Relaxed crystal structures

ThTe2 (P63/m), relaxed in r2SCAN+rVV10:
{"group": "P6_3/m", "cell": {"a": 12.682, "c": 4.355}, "sites": [["Th", "6h", 0.1501, 0.7194, 0.25], ["Te", "6h", 0.5177, 0.379, 0.25], ["Te", "6h", 0.2413, 0.0066, 0.25]]}

ThTe2 (Immm), no spin, relaxed in r2SCAN+rVV10:
{"group": "Immm", "cell": {"a": 4.28, "b": 6.25, "c": 14.36}, "sites": [["Th", "4i", 0, 0, 0.1342], ["Te", "4j", 0.5, 0, 0.2974], ["Te", "4h", 0, 0.2519, 0.5]]}

ThTe2 (P4/nmm), no spin, relaxed in r2SCAN+rVV10:
{"group": "P4/nmm", "origin": 2, "cell": {"a": 4.83, "c": 8.304}, "sites": [["Th", "2c", 0.25, 0.25, 0.2457], ["Te", "2a", 0.75, 0.25, 0], ["Te", "2c", 0.25, 0.25, 0.6316]]}
